Relaxed surfaces of B8AsP (R3m)

Miller indices refer to the conventional cell with roughly a = 6.2 Å, c = 44.0 Å. A slab's termination, or an adsorbate's site, needn't be the most stable one. Unless it was free, the lattice is the bulk crystal's, which may come from another functional.

A (10-14) slab (15 As, 120 B and 15 P atoms), relaxed in r2SCAN+rVV10 with the first 50 atoms held:
150
Lattice="6.1853 0 0 0 16.2715 0 0 0 27.6115" pbc="T T F"
P 3.093 3.84 11.753
As 0 15.778 11.883
As 0 7.34 12.03
As 3.093 11.456 12.007
P 3.093 7.051 12.129
B 3.093 0.363 12.22
B 0 4.678 12.154
B 0 2.915 12.391
B 0 12.297 12.353
B 3.093 14.853 12.537
B 0 10.517 12.612
B 1.439 3.841 12.815
B 4.747 3.841 12.815
B 1.699 15.802 12.963
B 4.486 15.802 12.963
B 1.405 11.456 13.091
B 4.78 11.456 13.091
B 1.544 6.953 13.211
B 4.641 6.953 13.211
B 0.916 5.375 13.579
B 5.269 5.375 13.579
B 2.134 1.091 13.711
B 4.051 1.091 13.711
B 0.962 2.418 13.817
B 5.223 2.418 13.817
B 0.957 13.025 13.843
B 5.228 13.025 13.843
B 2.135 14.349 13.953
B 4.05 14.349 13.953
B 0.9 10.064 14.096
B 5.286 10.064 14.096
B 1.401 3.981 14.572
B 4.784 3.981 14.572
P 1.513 8.252 14.587
P 4.672 8.252 14.587
B 1.704 15.909 14.698
B 4.482 15.909 14.698
B 1.433 11.606 14.841
B 4.753 11.606 14.841
B 3.093 0.589 15.131
B 0 4.935 15.054
B 0 3.15 15.314
B 0 12.525 15.278
B 3.093 15.077 15.443
B 0 10.748 15.496
As 3.093 4.006 15.646
B 3.093 8.131 15.622
B 0 7.914 15.724
As 0 15.96 15.768
P 3.093 11.708 15.858
As 3.093 4.411 6.737
P 0 1.913 6.926
As 3.093 12.503 6.988
As 0 10.069 7.072
B 3.093 2.408 7.432
P 0 4 7.609
B 3.093 0.756 7.656
B 0 13.902 7.762
B 3.093 8.697 7.895
B 3.093 10.48 7.919
B 0 12.122 7.92
B 1.613 1.553 8.008
B 4.572 1.553 8.008
B 1.475 13.162 8.174
B 4.71 13.162 8.174
B 1.622 4.538 8.295
B 4.563 4.538 8.295
B 1.613 9.448 8.278
B 4.572 9.448 8.278
B 2.198 3.004 8.847
B 3.988 3.004 8.847
B 0.998 14.907 8.823
B 5.187 14.907 8.823
B 2.108 0.04 8.889
B 4.077 0.04 8.889
B 2.186 7.844 9.151
B 3.999 7.844 9.151
B 2.117 10.752 9.371
B 4.068 10.752 9.371
B 0.94 11.981 9.418
B 5.246 11.981 9.418
P 1.593 5.945 9.617
P 4.593 5.945 9.617
B 1.678 1.588 9.772
B 4.507 1.588 9.772
B 1.406 13.57 9.925
B 4.78 13.57 9.925
B 1.641 9.254 10.087
B 4.544 9.254 10.087
B 3.093 2.527 10.286
B 0 14.542 10.295
B 3.093 0.754 10.483
B 3.093 10.076 10.641
B 0 5.791 10.722
B 3.093 8.366 10.675
B 0 12.812 10.711
B 3.093 5.58 10.824
As 0 1.639 10.852
As 3.093 13.62 10.983
P 0 9.34 11.089
P 0 6.202 16.527
As 3.093 1.841 16.674
As 0 13.822 16.809
As 3.093 9.675 16.949
B 0 2.621 16.952
B 3.093 5.358 17.033
B 3.093 7.056 16.983
P 0 9.376 17.026
B 3.093 14.697 17.187
B 0 0.894 17.374
B 3.093 12.933 17.375
B 1.631 6.182 17.576
B 4.554 6.182 17.576
B 1.408 1.86 17.737
B 4.777 1.86 17.737
B 1.676 13.875 17.896
B 4.509 13.875 17.896
B 0.937 3.446 18.246
B 5.249 3.446 18.246
B 1.54 9.238 18.202
B 4.645 9.238 18.202
B 2.11 4.674 18.284
B 4.075 4.674 18.284
B 2.152 7.593 18.535
B 4.033 7.593 18.535
B 0.998 0.526 18.842
B 5.188 0.526 18.842
B 2.21 12.46 18.803
B 3.975 12.46 18.803
B 2.106 15.397 18.802
B 4.079 15.397 18.802
B 1.601 5.963 19.39
B 4.584 5.963 19.39
B 1.477 2.263 19.489
B 4.709 2.263 19.489
P 1.513 10.738 19.465
P 4.672 10.738 19.465
B 0 3.301 19.747
B 3.093 4.922 19.738
B 3.093 6.691 19.717
B 1.617 13.893 19.671
B 4.568 13.893 19.671
B 0 1.529 19.901
B 0 11.607 20.115
B 3.093 14.725 20.071
B 3.093 11.414 20.286
B 3.093 13.063 20.258
As 0 5.338 20.602
As 3.093 2.917 20.676
P 0 13.415 20.703

A (11-20) slab (20 As, 160 B and 20 P atoms), relaxed in r2SCAN+rVV10:
200
Lattice="10.7133 0 0 3.5711 14.6202 0 0 0 26.246" pbc="T T F"
P 4.365 11.431 6.695
B 6.033 10.723 7.112
B 0.769 0.294 7.243
B 6.369 7.472 7.239
B 7.852 8.034 7.204
B 13.571 14.37 7.215
B 2.821 3.62 7.318
B 4.332 4.132 7.316
B 6.583 9.171 7.549
B 4.121 13.213 7.556
B 10.296 1.211 7.817
B 7.565 6.564 7.798
B 3.986 2.62 7.876
B 3.167 5.128 7.865
B 3.43 10.46 8.133
As 7.282 11.892 8.133
As 7.02 0.696 8.278
As 7.283 3.132 8.312
As 10.586 4.635 8.306
As 10.852 7.065 8.315
B 8.221 9.177 8.446
P 12.506 11.393 8.412
P 7.246 14.141 8.363
B 9.006 0.293 8.53
B 8.853 7.478 8.515
B 5.423 8.157 8.514
P 3.556 8.602 8.512
B 13.235 13.203 8.457
B 5.309 14.233 8.524
B 1.153 1.329 8.596
B 2.387 2.517 8.621
B 5.309 3.51 8.606
B 1.844 4.26 8.602
B 4.763 5.26 8.608
B 6 6.443 8.597
B 8.777 10.737 8.676
B 6.649 9.223 9.367
B 4.093 13.185 9.354
B 10.15 1.328 9.567
B 4.129 2.505 9.593
B 3.019 5.293 9.58
B 7.713 6.444 9.56
B 6.294 10.839 9.836
B 0.83 0.203 9.942
B 6.338 7.57 9.942
B 7.997 8.167 9.931
P 4.408 11.319 9.859
B 13.456 14.222 9.929
B 2.745 3.583 9.982
B 4.406 4.211 9.981
B 11.625 10.771 9.989
B 6.201 0.308 10.122
B 8.116 3.54 10.147
B 9.747 4.24 10.147
B 11.673 7.502 10.141
P 9.829 11.411 10.065
B 8.097 14.271 10.128
B 2.612 8.173 10.159
B 8.389 5.279 10.643
B 11.967 9.199 10.646
B 4.824 1.336 10.673
B 9.475 2.502 10.65
B 2.332 6.471 10.67
B 9.445 13.242 10.66
B 3.578 10.776 11.506
P 7.154 11.397 11.507
B 3.744 0.266 11.589
As 1.799 0.723 11.604
B 6.477 1.349 11.571
B 7.826 2.494 11.568
As 1.758 3.125 11.635
B 10.523 3.579 11.57
B 7.338 4.213 11.567
As 5.391 4.693 11.633
B 10.038 5.301 11.564
B 11.38 6.458 11.573
As 5.35 7.091 11.607
B 3.401 7.536 11.602
B 10.838 8.167 11.559
P 8.931 8.647 11.573
B 2.837 9.213 11.587
B 8.91 10.562 11.58
As 12.502 11.669 11.582
B 7.893 13.218 11.558
P 12.501 13.905 11.579
B 10.586 14.273 11.552
B 4.814 1.346 12.546
B 9.484 2.497 12.535
B 8.379 5.299 12.53
B 11.963 9.216 12.489
B 9.447 13.21 12.463
B 2.338 6.46 12.558
B 6.178 0.264 12.97
B 8.133 3.562 12.955
B 9.732 4.236 12.958
B 11.685 7.536 12.968
B 2.605 8.182 13.029
B 8.11 14.254 13.013
B 6.247 10.787 13.094
P 4.434 11.379 13.133
P 9.791 11.379 13.113
B 7.962 8.182 13.217
B 11.604 10.787 13.152
B 13.467 14.254 13.233
B 0.821 0.264 13.276
B 2.776 3.562 13.291
B 4.375 4.236 13.288
B 6.328 7.536 13.278
B 10.171 1.346 13.7
B 4.128 2.497 13.711
B 3.022 5.299 13.716
B 7.694 6.46 13.687
B 6.606 9.216 13.756
B 4.09 13.21 13.783
As 7.155 0.723 14.642
As 7.115 3.125 14.611
As 10.747 4.693 14.613
As 10.707 7.091 14.639
B 8.758 7.536 14.644
B 9.101 0.266 14.657
B 1.12 1.349 14.675
B 2.47 2.494 14.678
B 5.166 3.579 14.676
B 1.981 4.213 14.679
B 4.682 5.301 14.682
B 6.024 6.458 14.673
B 5.482 8.167 14.687
P 3.574 8.647 14.673
B 8.193 9.213 14.659
B 3.553 10.562 14.666
B 8.934 10.776 14.74
P 12.511 11.397 14.739
As 7.146 11.669 14.664
B 13.25 13.218 14.688
P 7.145 13.905 14.667
B 5.229 14.273 14.693
B 10.181 1.336 15.573
B 4.119 2.502 15.596
B 3.033 5.279 15.603
B 7.689 6.471 15.576
B 6.61 9.199 15.6
B 4.088 13.242 15.586
B 0.844 0.308 16.124
B 2.76 3.54 16.099
B 4.39 4.24 16.099
B 6.316 7.502 16.105
B 7.969 8.173 16.087
B 13.454 14.271 16.118
P 4.473 11.411 16.181
B 6.187 0.203 16.304
B 8.102 3.583 16.264
B 9.762 4.211 16.265
B 11.694 7.57 16.304
B 2.64 8.167 16.315
B 6.268 10.771 16.257
B 8.1 14.222 16.317
B 11.65 10.839 16.41
P 9.764 11.319 16.387
B 4.793 1.328 16.679
B 9.486 2.505 16.653
B 8.375 5.293 16.666
B 2.356 6.444 16.686
B 12.006 9.223 16.879
B 9.449 13.185 16.892
B 7.743 2.517 17.625
B 10.665 3.51 17.64
B 7.2 4.26 17.644
B 10.119 5.26 17.638
B 11.357 6.443 17.648
B 3.42 10.737 17.57
B 3.65 0.293 17.716
B 6.51 1.329 17.65
B 3.497 7.478 17.731
B 10.78 8.157 17.732
P 8.913 8.602 17.734
B 10.666 14.233 17.722
B 2.864 9.177 17.8
P 7.149 11.393 17.834
B 7.878 13.203 17.789
As 1.927 3.132 17.934
As 5.23 4.635 17.94
As 5.496 7.065 17.931
P 12.603 14.141 17.883
As 1.664 0.696 17.968
B 8.787 10.46 18.113
As 12.639 11.892 18.113
B 4.94 1.211 18.429
B 9.342 2.62 18.37
B 8.524 5.128 18.381
B 2.208 6.564 18.448
B 11.939 9.171 18.697
B 9.477 13.213 18.69
B 8.178 3.62 18.928
B 9.689 4.132 18.93
B 6.126 0.294 19.003
B 11.726 7.472 19.007
B 2.496 8.034 19.042
B 8.214 14.37 19.031
B 11.39 10.723 19.134
P 9.722 11.431 19.55

A (0001) slab (10 As, 80 B and 10 P atoms), relaxed in r2SCAN+rVV10 with the first 42 atoms held:
100
Lattice="6.1853 0 0 0 10.7133 0 0 0 28.5002" pbc="T T F"
B 2.135 1.233 11.253
B 4.05 1.233 11.253
B 3.093 2.891 11.253
B 0.957 6.589 11.253
B 5.228 6.589 11.253
B 0 8.248 11.253
B 0.958 0.553 12.394
B 5.228 0.553 12.394
B 3.093 4.251 12.394
B 2.135 5.91 12.394
B 4.05 5.91 12.394
B 0 9.607 12.394
As 0 3.571 13.045
As 3.093 8.928 13.045
B 0 1.604 13.469
B 1.704 4.555 13.469
B 4.482 4.555 13.469
B 3.093 6.961 13.469
B 1.389 9.911 13.469
B 4.796 9.911 13.469
B 1.393 0.804 14.134
B 4.792 0.804 14.134
B 3.093 3.748 14.134
B 1.699 6.161 14.134
B 4.486 6.161 14.134
B 0 9.105 14.134
As 3.093 1.786 14.586
As 0 7.142 14.586
B 0 1.107 15.208
B 2.134 4.803 15.208
B 4.051 4.803 15.208
B 3.093 6.463 15.208
B 0.958 10.16 15.208
B 5.227 10.16 15.208
B 0 2.46 16.354
B 0.962 4.127 16.354
B 5.223 4.127 16.354
B 3.093 7.817 16.354
B 2.131 9.483 16.354
B 4.055 9.483 16.354
As 3.093 1.786 16.978
As 0 7.142 16.978
As 0 9.116 7.131
B 3.093 0.871 8.586
B 2.295 2.259 8.606
B 3.891 2.259 8.606
B 0 6.328 8.591
B 0.853 7.77 8.552
B 5.332 7.77 8.552
P 3.093 5.384 8.844
P 0 10.647 9.042
B 1.63 0.936 9.502
B 4.556 0.936 9.502
B 3.093 3.542 9.517
B 1.503 6.339 9.468
B 4.683 6.339 9.468
B 0 8.84 9.688
B 0 5.563 10.128
B 3.093 0.139 10.175
B 1.666 2.624 10.176
B 4.519 2.624 10.176
B 1.425 7.968 10.208
B 4.76 7.968 10.208
As 0 3.615 10.641
As 3.093 8.932 10.682
B 1.4 2.766 17.423
B 4.785 2.766 17.423
B 0 5.19 17.413
B 1.694 8.121 17.422
B 4.491 8.121 17.422
B 3.093 10.54 17.436
B 1.445 4.409 18.047
B 4.741 4.409 18.047
B 0 1.909 18.081
B 3.093 7.268 18.063
B 1.652 9.756 18.075
B 4.533 9.756 18.075
P 3.093 5.365 18.526
P 0 10.707 18.549
B 0.891 3.088 19.11
B 5.294 3.088 19.11
B 0 4.621 19.096
B 2.201 8.393 19.131
B 3.985 8.393 19.131
B 3.093 9.943 19.153
B 3.093 5.313 20.46
B 0 5.606 20.464
B 1.333 7.843 20.478
B 4.852 7.843 20.478
B 0 10.655 20.46
B 3.093 0.2 20.564
B 1.489 2.609 20.656
B 4.696 2.609 20.656
P 3.093 3.482 20.863
P 0 8.906 21.23
P 1.481 0.792 21.286
P 4.705 0.792 21.286
P 1.587 6.169 21.29
P 4.598 6.169 21.29
As 0 2.952 22.126

A (01-12) slab (10 As, 80 B and 10 P atoms), relaxed in r2SCAN+rVV10 with the first 36 atoms held:
100
Lattice="6.1853 0 0 0 15.05 0 0 0 24.2873" pbc="T T F"
B 0 10.881 10.858
B 1.433 11.959 10.904
B 4.753 11.959 10.904
B 1.691 4.999 11.023
B 4.494 4.999 11.023
B 0.957 13.689 11.044
B 5.228 13.689 11.044
B 3.093 3.885 11.062
P 0 8.922 11.109
B 3.093 0.879 11.209
B 2.177 6.705 11.151
B 4.009 6.705 11.151
As 3.093 9.207 11.218
As 0 2.008 11.298
P 3.093 11.387 11.751
B 0 12.386 11.827
As 0 4.332 11.865
B 1.549 8.154 11.879
B 4.637 8.154 11.879
B 3.093 5.423 12.004
B 2.135 14.636 11.975
B 4.05 14.636 11.975
B 1.699 1.336 12.144
B 4.486 1.336 12.144
B 3.093 2.451 12.105
B 1.704 0.309 13.546
B 4.482 0.309 13.546
B 3.093 14.242 13.586
B 2.134 2.057 13.717
B 4.051 2.057 13.717
B 3.093 11.277 13.697
P 1.579 8.273 13.767
P 4.606 8.273 13.767
As 0 12.386 13.833
B 0 4.304 13.869
P 3.093 5.423 13.97
B 0 2.106 7.652
As 3.092 13.579 8.322
B 1.354 1.553 8.491
B 4.831 1.553 8.491
P 1.492 9.566 8.467
P 4.691 9.561 8.49
B 0 0.524 8.586
P 0.001 6.651 8.634
B 0.913 3.224 8.65
B 5.272 3.224 8.65
B 0 12.507 8.776
B 3.092 5.549 8.911
As 3.092 0.816 9.115
B 0.002 8.519 9.106
B 3.087 8.806 9.2
B 2.105 4.253 9.427
B 4.08 4.253 9.427
B 0.926 11.215 9.355
B 5.26 11.217 9.356
B 1.482 12.966 9.448
B 4.703 12.966 9.448
B 0 14.06 9.432
B 0 1.99 9.455
B 1.595 6.035 9.584
B 4.59 6.035 9.583
B 3.092 7.099 9.588
As 6.165 14.726 14.341
B 3.094 7.279 14.411
B 3.081 0.77 14.545
B 0.989 3.023 14.588
B 5.226 3.003 14.601
B 6.183 7.523 14.574
B 2.191 9.977 14.554
B 4 9.977 14.555
B 4.506 11.685 14.647
B 3.089 12.814 14.611
B 1.684 11.688 14.654
B 1.465 4.729 14.762
B 4.732 4.703 14.784
B 6.184 5.807 14.834
B 0.07 2.598 16.125
B 3.094 9.639 16.071
B 1.621 10.692 16.116
B 4.576 10.684 16.116
B 4.731 3.629 16.22
B 1.532 3.692 16.19
B 2.139 12.445 16.236
B 4.053 12.446 16.218
B 0.944 5.387 16.34
B 6.167 14.655 16.295
B 5.272 5.361 16.361
P 3.104 7.714 16.398
As 3.088 0.677 16.634
As 0.005 8.129 16.72
B 1.511 6.874 16.81
B 4.692 6.857 16.82
B 3.098 11.175 16.836
B 5.458 13.201 16.843
B 0.399 1.142 16.874
B 0.043 4.096 16.906
B 0.905 13.37 17.106
P 0.003 10.364 17.214
As 3.117 3.01 17.344
B 1.254 14.955 17.405
